Relaxed structures from a DFT study of an O vacancy holding one H in amorphous InGaZnO4 (cooled at 3 K/ps)

They can include metastable forms and reference structures, such as a clean host or a free molecule. Learned potentials proposed many of the starting structures, and made any amorphous part.

A periodic cell (24 Ga, 24 In, 96 O and 24 Zn atoms), relaxed in r2SCAN:
168
Lattice="12.9457 0 0 0 12.9457 0 0 0 12.9457" pbc="T T T"
Zn 1.217 2.598 0.025
Zn 3.483 4.883 0.023
O 2.236 6.297 0.048
Zn 3.3 7.924 0.017
O 7.971 2.998 0.08
In 11.176 8.398 0.122
O 8.308 12.84 0.074
O 5.596 1.132 0.446
O 5.166 7.84 0.384
O 12.365 6.622 0.513
Ga 11.92 4.781 0.846
O 9.502 7.467 0.809
In 2.257 10.469 0.847
Ga 4.627 12.457 0.787
Ga 9.776 0.58 0.971
Zn 12.353 11.514 0.993
Ga 9.256 3.723 1.435
O 12.283 9.573 1.376
O 7.635 10.035 1.438
Zn 7.178 1.829 1.491
O 4.649 4.585 1.612
In 6.332 5.914 1.567
O 4.335 10.788 1.636
In 4.246 2.428 1.709
Zn 5.785 9.33 1.655
O 0.958 2.001 1.831
O 10.87 12.372 1.832
In 1.117 6.812 1.899
O 2.372 8.61 1.923
Ga 8.629 8.572 1.952
O 1.129 11.688 2.049
O 0.509 4.83 2.072
O 3.709 0.467 2.177
O 7.904 4.665 2.242
O 9.071 1.817 2.262
O 10.862 4.154 2.277
O 7.088 7.689 2.384
Zn 1.824 0.493 2.571
O 6.002 2.267 2.969
Ga 1.045 3.383 3.002
O 2.892 6.319 3.074
Ga 11.859 9.189 3.109
O 9.934 9.074 3.237
O 12.766 7.626 3.388
O 2.917 3.322 3.482
Ga 3.255 8.097 3.484
Ga 4.038 5.002 3.562
O 4.897 8.911 3.552
O 5.75 5.778 3.708
Zn 4.503 10.914 3.657
Zn 10.998 12.144 3.687
Zn 1.034 11.324 4.033
Zn 11.273 4.421 4.146
O 12.192 10.669 4.131
Ga 5.875 0.973 4.248
Zn 9.312 1.699 4.261
In 7.654 4.711 4.276
O 5.88 12.084 4.295
In 6.49 7.703 4.414
O 12.905 3.336 4.474
O 1.233 0.338 4.555
O 8.413 6.63 4.696
O 2.869 11.008 4.76
O 9.477 3.593 4.905
Ga 9.291 9.673 4.874
O 11.013 0.727 5.019
O 2.355 8.056 5.044
O 9.429 11.523 4.965
O 7.603 1.039 5.122
O 7.466 9.515 5.107
O 4.366 1.425 5.23
In 0.401 7.114 5.299
Ga 3.302 2.93 5.382
O 11.394 5.971 5.379
O 3.945 4.622 5.461
Zn 7.358 11.832 5.537
In 0 1.702 5.695
Ga 9.802 6.806 5.863
In 2.92 12.903 5.888
O 6.739 4.045 5.956
O 10.013 8.62 6.194
Ga 10.362 12.424 6.328
O 5.945 7.376 6.397
O 0.229 8.834 6.436
In 2.16 9.607 6.379
O 2.099 2.104 6.536
Zn 7.239 2.27 6.561
O 0.948 5.735 6.741
Ga 9.623 3.91 6.756
In 5.399 5.397 6.831
O 11.393 3.541 7.143
In 7.071 9.061 7.15
O 11.422 11.242 7.209
O 1.732 11.512 7.162
O 9.299 5.659 7.264
Zn 12.102 5.335 7.378
O 7.746 11.267 7.358
In 11.561 9.165 7.64
O 4.141 12.708 7.599
O 9.841 0.587 7.664
O 12.819 1.11 7.746
O 8.625 2.921 7.881
O 3.01 8.413 7.917
O 6.228 1.963 8.147
In 2.036 6.517 8.237
O 11.605 7.09 8.184
Zn 11.054 2.009 8.317
O 3.822 5.501 8.323
O 5.582 9.851 8.336
In 0.018 12.019 8.403
In 1.639 1.994 8.728
O 7.941 8.042 8.694
Zn 3.006 11.607 8.693
Ga 4.846 0.99 8.754
O 6.368 5.254 8.797
Zn 6.555 11.426 8.88
In 8.29 5.957 9.064
Ga 4.329 8.829 9.118
O 0.182 10.095 9.312
In 9.303 12.488 9.327
Ga 7.447 2.689 9.362
O 0.972 3.799 9.368
O 3.547 2.023 9.52
O 10.414 9.291 9.476
O 1.674 12.761 9.628
Ga 4.867 5.703 9.793
Ga 11.178 7.241 9.949
O 3.436 10.242 9.995
O 11.314 12.416 10.031
O 5.574 12.688 9.981
O 1.793 7.235 10.127
Ga 8.672 9.02 10.079
O 11.242 2.599 10.183
O 8.171 11 10.206
O 8.419 1.247 10.311
O 5.03 7.528 10.329
Zn 1.595 9.206 10.345
O 8.277 4.145 10.351
Ga 12.552 3.877 10.539
O 12.017 5.635 10.468
O 9.431 6.962 10.595
O 6.114 2.498 10.857
In 11.685 10.441 10.856
Zn 4.16 2.833 11.129
Zn 4.509 11.332 11.142
O 12.186 8.238 11.232
Zn 11.842 0.878 11.307
O 4.704 4.799 11.368
In 9.565 2.88 11.497
O 7.498 8.878 11.543
Ga 1.533 12.669 11.496
O 0.743 1.362 11.583
In 0.611 6.487 11.646
In 6.768 0.621 11.656
Zn 6.75 4.137 11.796
Ga 6.213 7.638 11.818
O 0.18 11.526 12.133
O 2.115 9.188 12.209
O 10.141 10.126 12.261
O 0.059 4.068 12.366
O 7.058 6.031 12.434
Zn 9.081 6.166 12.367
O 5.902 11.605 12.42
O 3.099 12.161 12.411
In 8.067 10.781 12.507
O 10.688 1.556 12.685
O 3.177 2.928 12.838
O 10.138 4.568 12.816

A periodic cell (24 Ga, 1 H, 24 In, 95 O and 24 Zn atoms, charge +1), relaxed in r2SCAN:
168
Lattice="12.9457 0 0 0 12.9457 0 0 0 12.9457" pbc="T T T"
Zn 1.259 2.563 0.043
Zn 3.528 4.855 0.005
Zn 3.298 7.918 0.011
In 11.153 8.317 0.047
O 7.965 3.036 0.067
O 2.282 6.267 0.066
O 5.552 1.155 0.172
O 8.215 12.927 0.244
O 5.164 7.841 0.382
O 12.389 6.6 0.463
Ga 4.638 12.47 0.689
O 9.491 7.452 0.839
In 2.313 10.458 0.834
Ga 11.925 4.758 0.881
Ga 9.807 0.584 1.021
Zn 12.387 11.515 0.999
Zn 7.222 1.59 1.282
O 12.135 9.575 1.31
O 7.638 10.041 1.432
Ga 9.225 3.707 1.49
In 4.346 2.419 1.612
O 4.678 4.573 1.61
In 6.326 5.951 1.579
O 4.353 10.802 1.629
Zn 5.775 9.33 1.66
O 0.953 1.997 1.846
O 10.843 12.289 1.816
In 1.114 6.806 1.902
O 2.346 8.614 1.93
Ga 8.619 8.576 1.966
O 1.149 11.677 2.008
O 3.751 0.48 2.088
O 0.496 4.833 2.098
O 9.11 1.848 2.273
O 10.842 4.171 2.317
O 7.905 4.719 2.258
O 7.064 7.728 2.423
Zn 1.871 0.486 2.515
O 6.102 2.082 2.809
Ga 1.055 3.381 3.015
O 2.89 6.321 3.054
Ga 11.81 9.169 3.064
O 9.896 9.07 3.271
O 12.72 7.612 3.365
O 2.937 3.316 3.454
Ga 3.22 8.094 3.499
Ga 4.023 5.004 3.558
O 4.868 8.891 3.576
O 5.726 5.801 3.727
Zn 4.506 10.883 3.652
Zn 10.982 12.104 3.675
Zn 1.039 11.285 3.984
O 12.197 10.64 4.082
Ga 5.895 0.892 4.166
Zn 11.244 4.39 4.183
Zn 9.263 1.703 4.255
In 7.624 4.724 4.289
O 5.866 12.018 4.369
O 1.271 0.3 4.49
O 12.907 3.332 4.496
In 6.466 7.734 4.466
O 8.373 6.635 4.72
O 2.851 10.956 4.731
Ga 9.27 9.681 4.903
O 11.024 0.741 4.954
O 9.413 3.574 4.959
O 2.278 8.031 5.038
O 9.416 11.532 4.985
O 7.574 0.998 5.142
O 4.419 1.422 5.178
O 7.447 9.546 5.216
Ga 3.332 2.916 5.333
In 0.323 7.113 5.304
O 11.343 5.951 5.418
O 3.879 4.644 5.465
In 0.046 1.634 5.624
Zn 7.359 11.794 5.628
In 2.953 12.863 5.814
O 6.576 3.977 5.877
Ga 9.75 6.787 5.902
O 9.94 8.609 6.239
Ga 10.386 12.499 6.284
In 2.097 9.577 6.382
O 2.135 2.057 6.47
Zn 7.011 2.233 6.503
O 6.009 7.365 6.473
O 0.158 8.806 6.48
Ga 9.512 3.847 6.815
In 5.365 5.407 6.822
O 0.845 5.753 6.795
O 1.728 11.495 7.134
O 11.435 11.288 7.15
O 11.243 3.544 7.31
O 9.191 5.614 7.264
In 7.187 9.017 7.267
Zn 12.008 5.321 7.383
O 7.831 11.275 7.513
O 4.138 12.663 7.524
O 9.831 0.585 7.676
O 12.85 1.107 7.686
In 11.483 9.21 7.668
H 6.077 1.676 7.84
O 8.305 2.886 7.797
O 3.017 8.369 7.883
In 2.046 6.476 8.229
O 11.403 7.13 8.2
O 3.828 5.467 8.338
Zn 11.107 1.903 8.383
O 5.633 9.81 8.372
In 0.038 12.013 8.377
Ga 4.867 0.973 8.63
In 1.701 1.965 8.64
Zn 3.015 11.588 8.652
O 6.388 5.205 8.787
O 8.055 8.053 8.845
Zn 6.537 11.366 9.02
In 8.28 6.007 9.092
Ga 4.33 8.795 9.09
In 9.407 12.063 9.09
O 10.128 9.886 9.293
O 0.148 10.06 9.279
O 3.643 2.096 9.359
O 1.106 3.728 9.422
Ga 7.661 2.811 9.482
O 1.702 12.771 9.601
Ga 4.897 5.658 9.795
O 3.408 10.206 9.948
O 5.451 12.726 9.929
Ga 11.283 7.022 9.982
O 11.368 12.416 9.966
O 1.762 7.204 10.116
O 11.306 2.553 10.222
O 8.573 1.408 10.343
O 5.012 7.488 10.318
Ga 8.905 8.872 10.348
Zn 1.572 9.171 10.331
O 8.424 4.292 10.4
O 12.145 5.502 10.405
O 7.932 11.614 10.477
O 6.176 2.509 10.585
Ga 12.677 3.732 10.572
O 9.547 7.033 10.699
In 11.678 10.449 10.821
Zn 4.196 2.779 11.062
O 12.141 8.229 11.134
Zn 4.452 11.316 11.104
Zn 11.824 0.811 11.308
In 6.886 0.541 11.435
O 4.783 4.737 11.373
O 7.397 8.975 11.464
Ga 1.508 12.66 11.468
O 0.731 1.349 11.601
In 9.649 2.872 11.564
In 0.683 6.373 11.658
Zn 6.757 4.119 11.807
Ga 6.198 7.663 11.799
O 9.931 9.856 11.952
O 0.116 11.532 12.098
O 2.094 9.168 12.201
O 0.115 4.064 12.396
O 7.062 6.067 12.427
Zn 9.056 6.106 12.442
O 5.84 11.567 12.386
O 3.057 12.123 12.381
In 7.952 10.834 12.515
O 10.745 1.513 12.733
O 3.206 2.914 12.771
O 10.173 4.555 12.858

A periodic cell (24 Ga, 1 H, 24 In, 95 O and 24 Zn atoms, charge +1), relaxed in HSE06:
168
Lattice="12.9457 0 0 0 12.9457 0 0 0 12.9457" pbc="T T T"
Zn 1.262 2.561 0.04
Zn 3.546 4.862 0.004
Zn 3.285 7.913 0.025
In 11.157 8.316 0.041
O 7.961 3.052 0.077
O 2.275 6.261 0.068
O 5.559 1.152 0.158
O 8.215 12.916 0.242
O 5.159 7.864 0.373
O 12.399 6.602 0.466
Ga 4.639 12.476 0.676
O 9.498 7.462 0.825
In 2.341 10.46 0.848
Ga 11.924 4.762 0.884
Ga 9.802 0.579 1.019
Zn 12.389 11.498 1.002
Zn 7.227 1.586 1.273
O 12.108 9.566 1.315
O 7.641 10.021 1.398
Ga 9.226 3.705 1.496
In 4.358 2.417 1.588
O 4.693 4.57 1.613
In 6.347 5.935 1.597
Zn 5.776 9.329 1.648
O 4.359 10.815 1.633
O 0.961 2.009 1.85
O 10.852 12.302 1.816
In 1.116 6.798 1.913
O 2.346 8.605 1.932
Ga 8.622 8.573 1.958
O 1.161 11.667 1.999
O 3.741 0.496 2.052
O 0.486 4.839 2.115
O 9.113 1.847 2.27
O 10.84 4.178 2.314
O 7.91 4.707 2.285
O 7.076 7.718 2.424
Zn 1.868 0.488 2.503
O 6.088 2.049 2.793
Ga 1.056 3.386 3.019
O 2.894 6.32 3.064
Ga 11.803 9.158 3.066
O 9.889 9.069 3.27
O 12.733 7.615 3.375
O 2.931 3.328 3.462
Ga 3.221 8.091 3.501
Ga 4.029 5.003 3.562
O 4.871 8.883 3.57
O 5.732 5.802 3.726
Zn 4.514 10.874 3.665
Zn 10.975 12.089 3.672
Zn 1.045 11.286 3.975
O 12.202 10.633 4.068
Ga 5.893 0.884 4.167
Zn 11.253 4.383 4.185
Zn 9.258 1.71 4.256
In 7.638 4.744 4.309
O 5.88 12.014 4.368
O 1.281 0.293 4.489
O 12.905 3.305 4.495
In 6.471 7.733 4.458
O 8.379 6.641 4.737
O 2.858 10.96 4.746
Ga 9.275 9.667 4.911
O 11.026 0.726 4.959
O 9.413 3.577 4.974
O 2.273 8.052 5.033
O 9.421 11.518 4.995
O 7.564 1.011 5.141
O 4.407 1.408 5.165
O 7.459 9.522 5.234
Ga 3.33 2.906 5.325
In 0.325 7.134 5.314
O 11.356 5.951 5.418
O 3.902 4.624 5.463
In 0.053 1.609 5.61
Zn 7.371 11.788 5.626
In 2.949 12.859 5.818
O 6.591 4.006 5.887
Ga 9.766 6.784 5.906
O 9.984 8.6 6.219
Ga 10.392 12.492 6.287
In 2.099 9.581 6.385
O 2.134 2.051 6.463
Zn 7.012 2.253 6.501
O 5.997 7.365 6.451
O 0.168 8.817 6.487
Ga 9.511 3.849 6.828
In 5.361 5.417 6.819
O 0.854 5.793 6.809
O 1.718 11.491 7.133
O 11.428 11.279 7.165
O 11.232 3.553 7.334
O 9.201 5.617 7.269
In 7.163 9.002 7.27
Zn 12.021 5.321 7.376
O 7.836 11.258 7.511
O 4.121 12.673 7.527
O 9.835 0.558 7.689
O 12.849 1.094 7.666
In 11.493 9.202 7.669
O 8.302 2.888 7.806
H 6.065 1.693 7.851
O 3.021 8.388 7.885
In 2.057 6.51 8.232
O 11.413 7.136 8.21
O 3.829 5.498 8.333
Zn 11.11 1.897 8.386
O 5.639 9.806 8.382
In 0.03 12.006 8.379
Ga 4.857 0.975 8.632
In 1.693 1.956 8.622
Zn 2.992 11.601 8.653
O 6.383 5.245 8.775
O 8.065 8.05 8.827
Zn 6.549 11.369 9.016
In 8.278 6.009 9.081
Ga 4.328 8.812 9.099
In 9.424 12.007 9.066
O 10.132 9.87 9.287
O 0.14 10.064 9.289
O 3.622 2.083 9.352
O 1.086 3.683 9.434
Ga 7.659 2.813 9.49
O 1.676 12.774 9.604
Ga 4.899 5.682 9.787
O 3.407 10.218 9.943
O 5.458 12.73 9.921
Ga 11.291 7.016 9.986
O 11.36 12.402 9.961
O 1.749 7.206 10.121
O 11.289 2.558 10.232
O 5.013 7.502 10.32
Ga 8.91 8.857 10.341
Zn 1.57 9.175 10.348
O 8.555 1.436 10.377
O 8.408 4.305 10.398
O 12.163 5.504 10.413
O 7.948 11.629 10.468
O 6.165 2.515 10.573
Ga 12.664 3.726 10.584
O 9.548 7.023 10.683
In 11.671 10.446 10.818
Zn 4.186 2.797 11.04
O 12.134 8.224 11.141
Zn 4.441 11.343 11.101
Zn 11.805 0.812 11.306
In 6.886 0.542 11.43
O 4.78 4.75 11.354
O 7.4 8.971 11.447
Ga 1.488 12.646 11.472
O 0.712 1.326 11.63
In 9.636 2.878 11.575
In 0.683 6.369 11.664
Zn 6.754 4.126 11.796
Ga 6.196 7.671 11.807
O 9.932 9.848 11.935
O 0.094 11.523 12.092
O 2.118 9.195 12.212
O 0.106 4.063 12.403
O 7.051 6.075 12.448
Zn 9.051 6.109 12.437
O 5.842 11.572 12.378
O 3.048 12.125 12.377
In 7.95 10.833 12.494
O 10.719 1.511 12.726
O 3.213 2.925 12.768
O 10.167 4.555 12.863

A periodic cell (24 Ga, 24 In, 96 O and 24 Zn atoms), relaxed in HSE06:
168
Lattice="12.9457 0 0 0 12.9457 0 0 0 12.9457" pbc="T T T"
Zn 1.227 2.6 0.033
Zn 3.504 4.891 0.012
O 2.231 6.292 0.047
Zn 3.29 7.921 0.025
O 7.971 3.014 0.083
In 11.179 8.401 0.118
O 8.314 12.821 0.055
O 5.603 1.13 0.444
O 5.164 7.877 0.361
O 12.378 6.625 0.516
O 9.508 7.479 0.793
Ga 4.625 12.463 0.78
Ga 11.922 4.788 0.852
In 2.28 10.469 0.859
Ga 9.765 0.573 0.971
Zn 12.351 11.499 1.001
Ga 9.262 3.721 1.437
O 12.259 9.563 1.383
O 7.637 10.012 1.413
Zn 7.174 1.848 1.491
O 4.66 4.591 1.61
In 6.355 5.889 1.58
Zn 5.78 9.33 1.643
O 4.334 10.801 1.639
In 4.247 2.432 1.695
O 0.966 2.015 1.844
O 10.871 12.383 1.836
In 1.119 6.805 1.908
O 2.369 8.601 1.925
Ga 8.63 8.562 1.949
O 1.139 11.677 2.043
O 3.699 0.484 2.146
O 0.5 4.839 2.096
O 9.066 1.812 2.259
O 10.861 4.159 2.275
O 7.909 4.644 2.265
O 7.096 7.669 2.378
Zn 1.82 0.492 2.558
O 5.98 2.254 2.958
Ga 1.047 3.39 3.013
O 2.897 6.319 3.085
Ga 11.85 9.175 3.112
O 9.926 9.069 3.237
O 12.775 7.627 3.398
O 2.918 3.333 3.484
Ga 3.25 8.095 3.487
O 4.895 8.9 3.543
Ga 4.044 5.003 3.565
O 5.757 5.773 3.706
Zn 4.506 10.903 3.665
Zn 10.989 12.126 3.69
Zn 1.039 11.318 4.024
O 12.197 10.657 4.12
Ga 5.865 0.969 4.239
Zn 11.278 4.41 4.153
Zn 9.302 1.702 4.267
In 7.67 4.727 4.294
O 5.886 12.084 4.269
In 6.493 7.697 4.399
O 12.902 3.306 4.479
O 1.245 0.324 4.554
O 8.419 6.632 4.702
O 2.874 11.007 4.776
O 9.475 3.591 4.92
Ga 9.289 9.66 4.878
O 11.009 0.709 5.032
O 2.334 8.083 5.035
O 9.434 11.509 4.979
O 7.584 1.05 5.119
O 7.471 9.485 5.099
O 4.355 1.41 5.218
In 0.393 7.136 5.311
Ga 3.306 2.922 5.373
O 11.4 5.972 5.381
O 3.958 4.608 5.46
Zn 7.358 11.833 5.515
In 0.01 1.664 5.675
Ga 9.809 6.802 5.869
In 2.92 12.895 5.891
O 6.734 4.067 5.953
O 10.042 8.613 6.176
Ga 10.363 12.411 6.344
O 5.935 7.379 6.371
In 2.151 9.611 6.387
O 2.103 2.096 6.524
O 0.234 8.83 6.471
Zn 7.215 2.289 6.559
Ga 9.621 3.905 6.771
In 5.394 5.412 6.823
O 0.949 5.778 6.76
In 7.042 9.061 7.136
O 11.38 3.559 7.174
O 11.431 11.232 7.217
O 1.727 11.509 7.163
O 9.288 5.655 7.259
O 7.707 11.234 7.318
Zn 12.107 5.346 7.377
In 11.551 9.161 7.647
O 4.127 12.717 7.602
O 9.859 0.562 7.694
O 12.83 1.097 7.722
O 8.613 2.905 7.871
O 3.021 8.431 7.911
O 6.22 1.967 8.154
In 2.053 6.552 8.235
O 11.579 7.095 8.19
Zn 11.083 2.009 8.321
O 3.826 5.53 8.317
O 5.592 9.836 8.359
In 0.017 12.014 8.405
In 1.647 1.984 8.703
O 7.963 8.056 8.657
Zn 2.988 11.621 8.697
Ga 4.848 0.987 8.757
O 6.369 5.301 8.781
Zn 6.567 11.424 8.864
In 8.288 5.97 9.048
Ga 4.325 8.839 9.131
O 0.177 10.109 9.332
Ga 7.452 2.67 9.362
O 0.969 3.746 9.391
In 9.332 12.521 9.382
O 3.54 2.009 9.512
O 10.418 9.294 9.483
O 1.653 12.77 9.633
Ga 4.874 5.722 9.784
Ga 11.177 7.226 9.956
Ga 8.666 9.044 10.04
O 3.433 10.252 9.992
O 11.326 12.421 10.049
O 5.583 12.685 9.972
O 1.784 7.247 10.124
O 11.233 2.604 10.199
O 8.188 11.015 10.185
O 8.416 1.251 10.327
O 8.266 4.138 10.337
O 5.032 7.537 10.333
Zn 1.595 9.22 10.361
O 12.056 5.635 10.463
Ga 12.556 3.869 10.557
O 9.431 6.929 10.573
O 6.114 2.482 10.858
In 11.681 10.442 10.858
Zn 4.158 2.837 11.113
Zn 4.504 11.352 11.139
O 12.173 8.228 11.236
Zn 11.841 0.893 11.331
O 4.71 4.799 11.343
In 9.557 2.895 11.502
O 7.509 8.883 11.51
Ga 1.518 12.653 11.502
O 0.738 1.338 11.631
In 0.613 6.502 11.649
In 6.763 0.614 11.661
Zn 6.749 4.137 11.778
Ga 6.22 7.651 11.82
O 0.166 11.516 12.134
O 2.128 9.21 12.222
O 10.149 10.132 12.261
O 0.048 4.059 12.382
O 7.047 6.039 12.448
Zn 9.074 6.171 12.36
O 5.903 11.612 12.417
O 3.094 12.158 12.408
In 8.078 10.771 12.498
O 10.655 1.56 12.684
O 3.187 2.94 12.837
O 10.133 4.571 12.821

A periodic cell (24 Ga, 24 In, 96 O and 24 Zn atoms), relaxed in r2SCAN:
168
Lattice="12.9457 0 0 0 12.9457 0 0 0 12.9457" pbc="T T T"
Zn 1.243 2.587 0.049
Zn 3.514 4.885 0.022
In 11.142 8.361 0.045
O 7.973 3.038 0.094
O 2.27 6.305 0.059
O 8.193 12.929 0.247
O 5.535 1.131 0.297
O 5.154 7.88 0.374
O 12.38 6.637 0.461
Ga 11.917 4.789 0.842
O 9.485 7.475 0.834
Ga 4.606 12.472 0.76
In 2.276 10.482 0.866
Ga 9.779 0.611 1.002
Zn 12.362 11.55 0.992
Zn 7.208 1.635 1.336
O 12.137 9.608 1.31
O 7.625 10.057 1.443
Ga 9.232 3.724 1.455
O 4.673 4.601 1.622
In 6.332 5.963 1.579
In 4.318 2.43 1.671
Zn 5.76 9.357 1.668
O 4.318 10.813 1.679
O 0.923 2.018 1.85
O 10.833 12.341 1.818
In 1.114 6.833 1.897
O 2.353 8.629 1.929
Ga 8.611 8.592 1.967
O 1.112 11.706 2.032
O 3.705 0.492 2.149
O 0.498 4.862 2.075
O 7.929 4.755 2.244
O 9.109 1.869 2.274
O 10.85 4.199 2.274
O 7.055 7.746 2.419
Zn 1.829 0.517 2.559
O 6.085 2.149 2.865
Ga 1.053 3.414 3.001
O 2.887 6.347 3.076
Ga 11.802 9.209 3.061
O 9.888 9.102 3.266
O 12.727 7.658 3.352
O 2.927 3.348 3.459
Ga 3.233 8.124 3.499
Ga 4.037 5.031 3.555
O 4.875 8.93 3.592
O 5.741 5.825 3.724
Zn 4.512 10.933 3.697
Zn 10.98 12.157 3.678
Zn 1.015 11.34 4.021
Zn 11.27 4.449 4.136
O 12.178 10.677 4.084
Ga 5.911 0.961 4.234
Zn 9.299 1.736 4.252
In 7.658 4.762 4.275
O 5.879 12.076 4.396
O 1.23 0.353 4.534
O 12.912 3.383 4.478
In 6.474 7.757 4.47
O 8.398 6.684 4.705
O 2.842 11.019 4.751
O 9.476 3.633 4.9
Ga 9.264 9.719 4.903
O 11.023 0.77 4.971
O 2.284 8.1 5.029
O 9.411 11.564 4.991
O 7.619 1.049 5.136
O 4.383 1.448 5.181
O 7.448 9.566 5.228
Ga 3.319 2.948 5.348
In 0.34 7.173 5.289
O 11.37 6.01 5.38
O 3.93 4.652 5.455
In 0.008 1.727 5.67
Zn 7.36 11.865 5.668
O 6.707 4.047 5.917
Ga 9.781 6.848 5.877
In 2.926 12.92 5.852
O 9.977 8.66 6.224
Ga 10.397 12.493 6.298
In 2.102 9.633 6.389
O 2.112 2.123 6.497
O 5.996 7.386 6.464
O 0.175 8.845 6.49
Zn 7.237 2.296 6.559
Ga 9.628 3.933 6.747
O 0.9 5.793 6.744
In 5.394 5.408 6.825
O 11.504 11.305 7.097
O 11.386 3.57 7.165
O 1.729 11.54 7.162
O 9.29 5.682 7.259
In 7.158 9.048 7.275
Zn 12.07 5.371 7.353
O 7.785 11.339 7.531
O 9.841 0.618 7.644
O 4.124 12.737 7.561
O 12.829 1.155 7.724
In 11.494 9.252 7.68
O 8.604 2.985 7.87
O 3.016 8.414 7.876
O 6.283 1.887 8.151
In 2.043 6.534 8.216
O 11.495 7.158 8.195
Zn 11.042 2.016 8.335
O 3.811 5.504 8.318
O 5.609 9.839 8.383
In 0.016 12.063 8.389
Ga 4.819 1.024 8.721
In 1.665 2.019 8.675
Zn 3.012 11.639 8.684
O 6.352 5.234 8.784
O 8.015 8.01 8.811
Zn 6.473 11.435 9.002
In 8.277 5.938 9.063
Ga 4.308 8.829 9.107
In 9.268 12.369 9.217
O 10.128 9.837 9.303
O 0.119 10.114 9.294
Ga 7.47 2.699 9.364
O 1.033 3.799 9.394
O 3.562 2.111 9.468
O 1.671 12.787 9.627
Ga 4.86 5.684 9.789
Ga 11.265 7.069 9.967
O 3.376 10.229 9.968
O 11.295 12.465 9.97
O 5.361 12.709 10.003
O 1.747 7.259 10.105
O 11.258 2.603 10.194
O 8.495 1.339 10.286
O 4.985 7.516 10.323
Ga 8.86 8.858 10.284
Zn 1.533 9.226 10.345
O 8.289 4.215 10.365
O 12.103 5.551 10.451
O 7.863 11.59 10.496
Ga 12.626 3.783 10.572
O 9.521 7.02 10.663
O 6.145 2.496 10.83
In 11.603 10.494 10.802
Zn 4.197 2.795 11.139
O 12.123 8.263 11.134
Zn 4.41 11.319 11.16
Zn 11.806 0.861 11.294
O 4.731 4.79 11.374
In 6.803 0.531 11.506
In 9.556 2.875 11.492
O 7.405 8.962 11.459
Ga 1.478 12.683 11.487
O 0.709 1.384 11.6
In 0.669 6.434 11.649
Zn 6.751 4.134 11.806
Ga 6.184 7.67 11.793
O 9.922 9.904 11.994
O 0.064 11.576 12.09
O 2.056 9.2 12.22
O 0.106 4.083 12.388
O 7.05 6.078 12.431
Zn 9.052 6.133 12.431
O 5.802 11.553 12.447
O 3.013 12.143 12.428
In 7.944 10.831 12.518
O 10.678 1.542 12.685
O 3.188 2.939 12.835
O 10.157 4.571 12.808
Zn 3.29 7.958 12.944
